Relaxed structures from a DFT study of the C11b MoSi2(110) / 11.3 C atoms per nm² / C11b MoSi2(110) junction

They can include metastable forms and reference structures, such as a clean host or a free molecule. Learned potentials proposed many of the starting structures, and made any amorphous part.

One of the parted halves (C6Mo23Si46), relaxed in r2SCAN with the first 24 atoms held:
75
Lattice="9.0347 0 0 4.4961 7.8366 0 0 0 37" pbc="T T F"
Mo 4.563 0.125 27.037
Mo 9.08 0.125 27.037
Si 2.314 1.439 27.037
Si 6.831 1.439 27.037
Si 4.542 2.73 27.037
Si 9.06 2.73 27.037
Mo 6.811 4.043 27.037
Mo 11.328 4.043 27.037
Si 4.562 5.357 27.037
Si 9.079 5.357 27.037
Si 6.79 6.648 27.037
Si 11.308 6.648 27.037
Si 1.16 0.77 29.301
Si 5.677 0.77 29.301
Mo 3.428 2.084 29.301
Mo 7.945 2.084 29.301
Si 5.697 3.398 29.301
Si 10.214 3.398 29.301
Si 3.408 4.689 29.301
Si 7.925 4.689 29.301
Mo 5.676 6.003 29.301
Mo 10.193 6.003 29.301
Si 7.945 7.316 29.301
Si 12.462 7.316 29.301
C 10.03 3.729 17.21
C 2.303 3.326 17.255
C 4.738 3.593 17.407
C 3.449 4.165 17.356
C 5.2 2.298 17.527
Si 8.748 2.535 17.719
Si 12.129 5.98 17.839
Si 2.32 1.487 17.945
Si 9 5.151 17.854
Si 6.789 1.311 17.982
C 10.348 6.463 17.96
Mo 4.576 0.221 18.12
Mo 9.103 0.168 18.068
Mo 6.688 3.957 18.092
Si 6.716 6.606 18.075
Si 1.17 0.797 20.202
Si 5.682 0.831 20.245
Si 3.399 4.613 20.246
Si 7.947 4.689 20.19
Mo 10.207 6.018 20.188
Si 7.904 7.31 20.228
Si 12.5 7.295 20.184
Mo 7.965 2.104 20.263
Si 5.649 3.428 20.267
Si 10.251 3.399 20.301
Mo 5.695 6.012 20.313
Mo 3.398 2.044 20.38
Mo 4.58 0.105 22.516
Mo 9.07 0.131 22.535
Si 2.3 1.431 22.506
Si 6.838 1.44 22.491
Si 4.551 2.732 22.53
Si 9.062 2.739 22.506
Mo 6.81 4.038 22.532
Si 4.548 5.358 22.503
Si 9.071 5.354 22.485
Si 6.787 6.644 22.484
Si 11.32 6.654 22.474
Mo 11.32 4.067 22.551
Si 1.162 0.772 24.767
Si 5.683 0.771 24.759
Mo 3.426 2.083 24.791
Mo 7.945 2.086 24.79
Si 5.694 3.397 24.768
Si 10.207 3.398 24.772
Si 3.414 4.696 24.773
Si 7.93 4.695 24.767
Mo 5.678 6.004 24.788
Mo 10.192 6.006 24.79
Si 7.94 7.313 24.76
Si 12.455 7.316 24.762

One of the parted halves (C6Mo23Si46), relaxed in r2SCAN with the first 24 atoms held:
75
Lattice="9.0347 0 0 4.4961 7.8366 0 0 0 37" pbc="T T F"
Si 1.114 0.645 6.5
Si 5.632 0.645 6.5
Mo 3.383 1.959 6.5
Mo 7.9 1.959 6.5
Si 5.651 3.273 6.5
Si 10.168 3.273 6.5
Si 3.362 4.564 6.5
Si 7.88 4.564 6.5
Mo 5.631 5.877 6.5
Mo 10.148 5.877 6.5
Si 7.899 7.191 6.5
Si 12.417 7.191 6.5
Mo 0 0 8.764
Mo 4.517 0 8.764
Si 2.268 1.314 8.764
Si 6.786 1.314 8.764
Si 4.497 2.604 8.764
Si 9.014 2.604 8.764
Mo 2.248 3.918 8.764
Mo 6.765 3.918 8.764
Si 4.516 5.232 8.764
Si 9.034 5.232 8.764
Si 6.745 6.523 8.764
Si 11.262 6.523 8.764
Si 1.121 0.649 11.03
Si 5.632 0.648 11.033
Mo 3.382 1.961 11.017
Mo 7.895 1.962 11.019
Si 5.647 3.27 11.039
Si 10.168 3.272 11.028
Si 3.365 4.564 11.026
Si 7.878 4.566 11.032
Mo 5.633 5.876 11.017
Mo 10.149 5.877 11.016
Si 7.898 7.193 11.04
Si 12.411 7.191 11.027
Mo 0 0.002 13.262
Mo 4.512 0.001 13.281
Si 2.271 1.313 13.321
Si 6.766 1.306 13.309
Si 4.496 2.597 13.312
Si 9.002 2.597 13.263
Mo 2.25 3.914 13.279
Mo 6.76 3.921 13.308
Si 4.522 5.243 13.267
Si 9.031 5.238 13.282
Si 6.749 6.528 13.3
Si 11.271 6.529 13.299
Si 1.12 0.613 15.543
Mo 3.32 1.937 15.518
Mo 7.885 1.965 15.522
Si 10.068 3.274 15.471
Si 3.444 4.562 15.497
Mo 5.624 5.877 15.547
Mo 10.222 5.896 15.459
Si 12.394 7.24 15.546
Si 5.647 3.264 15.604
Si 7.925 4.609 15.598
Si 7.922 7.152 15.572
Si 5.597 0.664 15.655
C 1.917 3.252 17.184
C 11.483 4.671 17.179
Mo 9.01 0.035 17.707
Si 6.775 1.331 17.816
Si 9.013 2.609 17.772
Si 4.326 5.326 17.828
Si 11.16 6.499 17.779
Si 6.578 6.649 17.811
Mo 8.953 7.597 17.833
Si 2.226 1.481 17.916
Mo 6.975 4.055 17.852
C 8.145 5.685 18.165
C 4.967 3.864 18.739
C 3.814 1.515 18.878
C 4.393 2.708 18.89

One of the parted halves (Mo20Si41), relaxed in r2SCAN with the first 24 atoms held:
61
Lattice="9.0347 0 0 4.4961 7.8366 0 0 0 37" pbc="T T F"
Si 1.114 0.645 6.5
Si 5.632 0.645 6.5
Mo 3.383 1.959 6.5
Mo 7.9 1.959 6.5
Si 5.651 3.273 6.5
Si 10.168 3.273 6.5
Si 3.362 4.564 6.5
Si 7.88 4.564 6.5
Mo 5.631 5.877 6.5
Mo 10.148 5.877 6.5
Si 7.899 7.191 6.5
Si 12.417 7.191 6.5
Mo 0 0 8.764
Mo 4.517 0 8.764
Si 2.268 1.314 8.764
Si 6.786 1.314 8.764
Si 4.497 2.604 8.764
Si 9.014 2.604 8.764
Mo 2.248 3.918 8.764
Mo 6.765 3.918 8.764
Si 4.516 5.232 8.764
Si 9.034 5.232 8.764
Si 6.745 6.523 8.764
Si 11.262 6.523 8.764
Si 1.116 0.646 11.029
Si 5.64 0.645 11.024
Mo 3.38 1.96 11.013
Mo 7.902 1.959 11.013
Si 5.642 3.274 11.024
Si 10.166 3.273 11.029
Si 3.368 4.569 11.041
Si 7.888 4.572 11.031
Mo 5.626 5.88 11.016
Mo 10.153 5.876 11.016
Si 7.891 7.184 11.031
Si 12.41 7.186 11.041
Mo 6.761 3.929 13.247
Mo 9.018 7.826 13.247
Mo 9.03 0 13.282
Si 2.264 1.3 13.292
Si 6.78 1.324 13.287
Si 4.502 2.595 13.287
Si 9.018 2.62 13.292
Mo 2.253 3.92 13.282
Si 9.043 5.235 13.317
Si 6.736 6.52 13.316
Si 4.515 5.233 13.351
Si 11.263 6.523 13.351
Mo 3.381 1.88 15.419
Mo 7.902 2.039 15.419
Si 5.614 0.674 15.523
Si 5.669 3.244 15.523
Si 7.865 4.616 15.502
Mo 5.615 5.851 15.525
Mo 10.163 5.905 15.525
Si 7.913 7.14 15.502
Si 1.103 0.691 15.557
Si 10.18 3.228 15.557
Si 3.387 4.329 15.597
Si 12.393 7.427 15.598
Si 12.405 5.877 17.25

One of the parted halves (C8Mo23Si45), relaxed in r2SCAN with the first 24 atoms held:
76
Lattice="9.0347 0 0 4.4961 7.8366 0 0 0 37" pbc="T T F"
Mo 4.563 0.125 27.037
Mo 9.08 0.125 27.037
Si 2.314 1.439 27.037
Si 6.831 1.439 27.037
Si 4.542 2.73 27.037
Si 9.06 2.73 27.037
Mo 6.811 4.043 27.037
Mo 11.328 4.043 27.037
Si 4.562 5.357 27.037
Si 9.079 5.357 27.037
Si 6.79 6.648 27.037
Si 11.308 6.648 27.037
Si 1.16 0.77 29.301
Si 5.677 0.77 29.301
Mo 3.428 2.084 29.301
Mo 7.945 2.084 29.301
Si 5.697 3.398 29.301
Si 10.214 3.398 29.301
Si 3.408 4.689 29.301
Si 7.925 4.689 29.301
Mo 5.676 6.003 29.301
Mo 10.193 6.003 29.301
Si 7.945 7.316 29.301
Si 12.462 7.316 29.301
C 3.729 3.374 16.824
C 2.474 2.831 16.993
C 10.305 3.545 16.991
C 4.923 3.7 17.01
C 10.308 4.944 16.96
C 9.202 5.776 17.083
C 7.884 5.547 17.333
C 11.405 7.766 17.338
Si 8.772 2.681 17.7
Mo 8.861 0.177 18.046
Si 2.39 1.25 17.996
Si 6.549 1.603 18.011
Mo 6.673 4.039 17.99
Si 11.226 6.102 18.044
Si 6.538 6.691 18.003
Mo 9.184 7.686 18.031
Si 1.157 0.806 20.192
Si 5.674 0.771 20.22
Mo 7.977 2.139 20.205
Si 5.632 3.417 20.218
Si 7.964 7.261 20.197
Si 12.474 7.295 20.227
Mo 3.398 2.047 20.337
Si 10.26 3.423 20.253
Si 3.401 4.64 20.292
Si 7.975 4.695 20.259
Mo 5.693 6.007 20.281
Mo 10.249 5.996 20.367
Mo 4.568 0.126 22.519
Mo 9.075 0.13 22.531
Si 2.309 1.429 22.486
Si 6.838 1.444 22.476
Si 4.551 2.729 22.512
Si 9.068 2.731 22.484
Mo 6.811 4.039 22.513
Si 9.074 5.347 22.533
Si 4.558 5.355 22.513
Si 6.789 6.649 22.469
Si 11.321 6.652 22.507
Mo 11.334 4.038 22.563
Si 1.166 0.772 24.764
Si 5.682 0.772 24.756
Mo 3.428 2.079 24.792
Mo 7.943 2.086 24.783
Si 5.693 3.394 24.769
Si 10.207 3.392 24.773
Si 3.415 4.691 24.777
Si 7.926 4.691 24.768
Mo 5.678 6.001 24.786
Mo 10.191 6.005 24.796
Si 7.939 7.314 24.762
Si 12.459 7.318 24.765

One of the parted halves (C6Mo23Si46), relaxed in r2SCAN with the first 24 atoms held:
75
Lattice="9.0347 0 0 4.4961 7.8366 0 0 0 37" pbc="T T F"
Si 1.114 0.645 6.5
Si 5.632 0.645 6.5
Mo 3.383 1.959 6.5
Mo 7.9 1.959 6.5
Si 5.651 3.273 6.5
Si 10.168 3.273 6.5
Si 3.362 4.564 6.5
Si 7.88 4.564 6.5
Mo 5.631 5.877 6.5
Mo 10.148 5.877 6.5
Si 7.899 7.191 6.5
Si 12.417 7.191 6.5
Mo 0 0 8.764
Mo 4.517 0 8.764
Si 2.268 1.314 8.764
Si 6.786 1.314 8.764
Si 4.497 2.604 8.764
Si 9.014 2.604 8.764
Mo 2.248 3.918 8.764
Mo 6.765 3.918 8.764
Si 4.516 5.232 8.764
Si 9.034 5.232 8.764
Si 6.745 6.523 8.764
Si 11.262 6.523 8.764
Si 1.115 0.645 11.026
Si 5.637 0.647 11.033
Mo 3.384 1.958 11.003
Mo 7.9 1.962 11.02
Si 5.655 3.275 11.032
Si 10.167 3.274 11.037
Si 3.361 4.565 11.039
Si 7.885 4.568 11.035
Mo 5.628 5.875 11.017
Mo 10.146 5.879 11.012
Si 7.895 7.187 11.041
Si 12.407 7.188 11.037
Si 4.516 2.624 13.246
Si 2.254 1.308 13.264
Si 6.782 1.313 13.314
Si 9.013 2.611 13.303
Mo 6.769 3.928 13.291
Mo 11.279 3.922 13.274
Si 4.508 5.239 13.302
Si 9.03 5.229 13.303
Si 6.739 6.516 13.308
Si 11.255 6.52 13.326
Mo 9.012 7.829 13.273
Mo 13.526 7.833 13.266
Mo 3.413 1.894 15.372
Si 1.138 0.655 15.523
Mo 7.903 1.944 15.546
Si 5.62 3.257 15.538
Mo 10.176 5.915 15.524
Si 7.895 7.148 15.544
Si 12.405 7.214 15.547
Si 5.63 0.685 15.592
Si 10.157 3.251 15.629
Si 3.382 4.482 15.627
Mo 5.579 5.881 15.57
Si 7.905 4.561 15.677
C 11.282 4.783 17.322
Si 2.325 1.808 17.555
C 10.608 3.495 17.699
Mo 6.55 3.786 17.745
Mo 0.228 0.138 17.758
Mo 4.376 0.178 17.775
Si 6.928 1.161 17.82
Si 4.168 5.525 17.825
Si 6.897 6.262 17.771
Si 8.85 2.891 17.922
Si 10.887 6.549 17.87
C 2.231 0.169 18.449
C 5.418 1.81 18.691
C 4.955 3.017 19.003
C 4.777 4.298 18.98

One of the parted halves (C2Mo20Si40), relaxed in r2SCAN with the first 24 atoms held:
62
Lattice="9.0347 0 0 4.4961 7.8366 0 0 0 37" pbc="T T F"
Mo 4.563 0.125 27.037
Mo 9.08 0.125 27.037
Si 2.314 1.439 27.037
Si 6.831 1.439 27.037
Si 4.542 2.73 27.037
Si 9.06 2.73 27.037
Mo 6.811 4.043 27.037
Mo 11.328 4.043 27.037
Si 4.562 5.357 27.037
Si 9.079 5.357 27.037
Si 6.79 6.648 27.037
Si 11.308 6.648 27.037
Si 1.16 0.77 29.301
Si 5.677 0.77 29.301
Mo 3.428 2.084 29.301
Mo 7.945 2.084 29.301
Si 5.697 3.398 29.301
Si 10.214 3.398 29.301
Si 3.408 4.689 29.301
Si 7.925 4.689 29.301
Mo 5.676 6.003 29.301
Mo 10.193 6.003 29.301
Si 7.945 7.316 29.301
Si 12.462 7.316 29.301
C 7.145 3.465 18.918
C 6.476 4.622 18.919
Si 5.658 0.722 20.232
Si 10.265 3.391 20.232
Si 3.356 4.696 20.231
Si 7.963 7.364 20.232
Si 1.152 0.766 20.261
Mo 7.955 2.068 20.278
Si 5.619 3.353 20.308
Si 8.002 4.733 20.308
Mo 5.666 6.019 20.278
Si 12.47 7.321 20.26
Mo 3.45 2.097 20.36
Mo 10.171 5.989 20.361
Mo 4.563 0.125 22.538
Mo 9.08 0.125 22.543
Si 2.312 1.438 22.49
Si 6.835 1.429 22.478
Si 4.53 2.723 22.538
Si 9.066 2.721 22.478
Mo 6.811 4.043 22.484
Mo 11.328 4.043 22.538
Si 4.555 5.366 22.478
Si 9.091 5.364 22.538
Si 11.309 6.649 22.49
Si 6.786 6.658 22.478
Si 1.165 0.773 24.772
Si 5.686 0.772 24.771
Mo 3.429 2.085 24.785
Mo 7.941 2.092 24.777
Si 5.695 3.397 24.78
Si 10.208 3.391 24.771
Si 3.414 4.696 24.771
Si 7.926 4.689 24.78
Mo 5.68 5.995 24.777
Mo 10.192 6.002 24.785
Si 7.935 7.314 24.771
Si 12.457 7.313 24.772

One of the parted halves (CMo20Si41), relaxed in r2SCAN with the first 24 atoms held:
62
Lattice="9.0347 0 0 4.4961 7.8366 0 0 0 37" pbc="T T F"
Si 1.114 0.645 6.5
Si 5.632 0.645 6.5
Mo 3.383 1.959 6.5
Mo 7.9 1.959 6.5
Si 5.651 3.273 6.5
Si 10.168 3.273 6.5
Si 3.362 4.564 6.5
Si 7.88 4.564 6.5
Mo 5.631 5.877 6.5
Mo 10.148 5.877 6.5
Si 7.899 7.191 6.5
Si 12.417 7.191 6.5
Mo 0 0 8.764
Mo 4.517 0 8.764
Si 2.268 1.314 8.764
Si 6.786 1.314 8.764
Si 4.497 2.604 8.764
Si 9.014 2.604 8.764
Mo 2.248 3.918 8.764
Mo 6.765 3.918 8.764
Si 4.516 5.232 8.764
Si 9.034 5.232 8.764
Si 6.745 6.523 8.764
Si 11.262 6.523 8.764
Si 1.115 0.648 11.025
Si 5.642 0.644 11.027
Mo 3.383 1.959 11.011
Mo 7.905 1.962 11.015
Si 5.649 3.275 11.025
Si 10.167 3.273 11.032
Si 3.365 4.567 11.039
Si 7.887 4.57 11.037
Mo 5.625 5.879 11.013
Mo 10.148 5.873 11.022
Si 7.892 7.183 11.027
Si 12.407 7.186 11.043
Mo 9.021 7.827 13.246
Mo 9.025 0 13.272
Si 2.272 1.297 13.281
Si 6.779 1.323 13.286
Si 4.514 2.599 13.277
Si 9.027 2.619 13.298
Mo 2.256 3.912 13.282
Mo 6.761 3.933 13.262
Si 4.501 5.231 13.321
Si 9.035 5.231 13.333
Si 6.74 6.525 13.298
Si 11.265 6.518 13.363
Mo 3.44 1.876 15.408
Mo 7.967 2.081 15.449
Si 1.138 0.614 15.549
Si 5.642 0.639 15.516
Mo 5.537 5.888 15.488
Mo 10.113 5.869 15.54
Si 7.885 7.19 15.52
Si 10.357 3.05 15.602
Si 5.664 3.249 15.561
Si 3.45 4.334 15.578
Si 7.664 4.732 15.598
Si 12.351 7.443 15.562
C 9.016 3.9 16.399
Si 12.389 5.884 17.226

One of the parted halves (C7Mo23Si45), relaxed in r2SCAN with the first 24 atoms held:
75
Lattice="9.0347 0 0 4.4961 7.8366 0 0 0 37" pbc="T T F"
Mo 4.563 0.125 27.037
Mo 9.08 0.125 27.037
Si 2.314 1.439 27.037
Si 6.831 1.439 27.037
Si 4.542 2.73 27.037
Si 9.06 2.73 27.037
Mo 6.811 4.043 27.037
Mo 11.328 4.043 27.037
Si 4.562 5.357 27.037
Si 9.079 5.357 27.037
Si 6.79 6.648 27.037
Si 11.308 6.648 27.037
Si 1.16 0.77 29.301
Si 5.677 0.77 29.301
Mo 3.428 2.084 29.301
Mo 7.945 2.084 29.301
Si 5.697 3.398 29.301
Si 10.214 3.398 29.301
Si 3.408 4.689 29.301
Si 7.925 4.689 29.301
Mo 5.676 6.003 29.301
Mo 10.193 6.003 29.301
Si 7.945 7.316 29.301
Si 12.462 7.316 29.301
C 3.867 3.559 17.02
C 2.605 3.053 17.13
C 5.084 3.736 17.257
C 7.978 5.896 17.299
C 10.482 3.743 17.45
Si 8.934 2.681 17.836
C 10.452 5.128 17.77
C 9.256 5.841 17.787
Si 2.34 1.39 18.025
Si 6.679 1.477 18.009
Mo 6.899 4.132 17.968
Si 11.485 6.686 17.951
Mo 4.518 0.013 18.14
Mo 9.039 0.247 18.061
Si 6.574 6.78 18.067
Si 5.638 3.427 20.087
Si 1.157 0.794 20.234
Si 5.667 0.832 20.213
Mo 7.965 2.11 20.231
Mo 10.222 5.961 20.183
Si 12.486 7.272 20.178
Si 10.268 3.379 20.307
Si 3.423 4.62 20.315
Si 7.924 4.676 20.306
Mo 5.692 6.009 20.308
Si 7.918 7.304 20.27
Mo 3.404 2.044 20.369
Mo 4.577 0.11 22.513
Mo 9.068 0.132 22.529
Si 2.308 1.435 22.51
Si 6.833 1.441 22.476
Si 4.564 2.733 22.512
Si 9.064 2.732 22.511
Mo 6.817 4.038 22.517
Si 4.556 5.351 22.514
Si 9.088 5.357 22.511
Si 6.781 6.645 22.489
Si 11.312 6.653 22.462
Mo 11.327 4.057 22.559
Si 1.161 0.77 24.767
Si 5.684 0.771 24.76
Mo 3.43 2.08 24.786
Mo 7.944 2.086 24.785
Si 5.695 3.394 24.775
Si 10.208 3.394 24.782
Si 3.415 4.694 24.777
Si 7.927 4.691 24.761
Mo 5.678 6.002 24.788
Mo 10.193 6.005 24.788
Si 7.942 7.314 24.764
Si 12.455 7.315 24.761
